Relaxed surfaces of Mn2Ni3Ga (C2/m)

Miller indices refer to the conventional cell with roughly a = 12.7 Å, b = 5.5 Å, c = 4.2 Å, beta = 99.7°. A slab's termination, or an adsorbate's site, needn't be the most stable one. Unless it was free, the lattice is the bulk crystal's, which may come from another functional.

A (100) slab (4 Ga, 8 Mn and 12 Ni atoms, net moment 38.3 μB), relaxed in r2SCAN:
24
Lattice="4.1749 0 0 0 5.5962 0 0 0 24.688" pbc="T T F"
Ga 2.015 2.798 7.043
Mn 2.004 0 7.074
Ni 4.105 1.491 7.278
Ni 4.105 4.105 7.278
Mn 4.04 0 9.189
Ni 1.962 1.399 9.214
Ni 1.962 4.198 9.214
Mn 4.039 2.798 9.292
Mn 1.851 0 11.284
Ni 3.935 1.384 11.322
Ga 1.848 2.798 11.289
Ni 3.935 4.212 11.322
Ga 3.767 0 13.399
Ni 1.68 1.414 13.366
Mn 3.764 2.798 13.404
Ni 1.68 4.182 13.366
Mn 1.576 0 15.396
Ni 3.653 1.399 15.474
Mn 1.575 2.798 15.499
Ni 3.653 4.197 15.474
Ni 1.51 1.307 17.41
Ni 1.51 4.289 17.41
Ga 3.6 0 17.645
Mn 3.611 2.798 17.614

A (10-1) slab (12 Ga, 24 Mn and 36 Ni atoms, net moment 114.2 μB), relaxed in r2SCAN:
72
Lattice="5.5962 0 0 0 12.5442 0 0 0 24.7059" pbc="T T F"
Mn 0 5.511 6.986
Mn 2.798 5.512 6.977
Mn 0 1.291 7.118
Ga 2.798 1.351 7.108
Mn 0 9.733 7.119
Ga 2.798 9.672 7.107
Ni 1.429 3.407 7.293
Ni 4.167 3.407 7.293
Ni 1.428 7.616 7.293
Ni 4.169 7.616 7.293
Ni 1.504 11.782 7.347
Ni 4.092 11.782 7.347
Ni 1.402 5.512 9.114
Ni 4.194 5.512 9.114
Ga 0 3.413 9.237
Ga 0 7.613 9.238
Ni 1.399 1.322 9.27
Ni 4.197 1.322 9.27
Mn 2.798 3.43 9.256
Mn 2.798 7.598 9.255
Ni 1.399 9.705 9.27
Ni 4.198 9.705 9.27
Mn 0 11.787 9.26
Mn 2.798 11.786 9.358
Mn 0 5.517 11.213
Mn 2.798 5.517 11.223
Mn 0 1.324 11.334
Ga 2.798 1.342 11.322
Ni 1.391 3.43 11.314
Ni 4.205 3.43 11.314
Ni 1.392 7.604 11.315
Ni 4.205 7.604 11.315
Mn 0 9.711 11.333
Ga 2.798 9.692 11.322
Ni 1.39 11.79 11.406
Ni 4.206 11.79 11.406
Ni 1.408 5.518 13.3
Ni 4.188 5.518 13.3
Ni 1.407 1.334 13.392
Ni 4.189 1.334 13.392
Ga 0 3.422 13.384
Mn 2.798 3.439 13.372
Ga 0 7.617 13.384
Mn 2.798 7.598 13.373
Ni 1.407 9.704 13.391
Ni 4.19 9.704 13.391
Mn 0 11.791 13.483
Mn 2.798 11.791 13.493
Mn 0 5.522 15.348
Ni 1.399 3.442 15.436
Ni 4.197 3.442 15.436
Mn 2.798 5.522 15.446
Ni 1.399 7.603 15.436
Ni 4.197 7.603 15.436
Mn 0 1.334 15.45
Ga 2.798 1.351 15.469
Mn 0 9.711 15.451
Ga 2.798 9.695 15.468
Ni 1.396 11.796 15.592
Ni 4.2 11.796 15.592
Ni 1.369 1.357 17.413
Ni 4.227 1.357 17.413
Ni 1.294 5.526 17.358
Ni 4.302 5.526 17.358
Ni 1.37 9.692 17.413
Ni 4.226 9.692 17.413
Ga 0 3.413 17.598
Mn 2.798 3.473 17.588
Ga 0 7.636 17.599
Mn 2.798 7.575 17.587
Mn 0 11.796 17.729
Mn 2.798 11.797 17.72
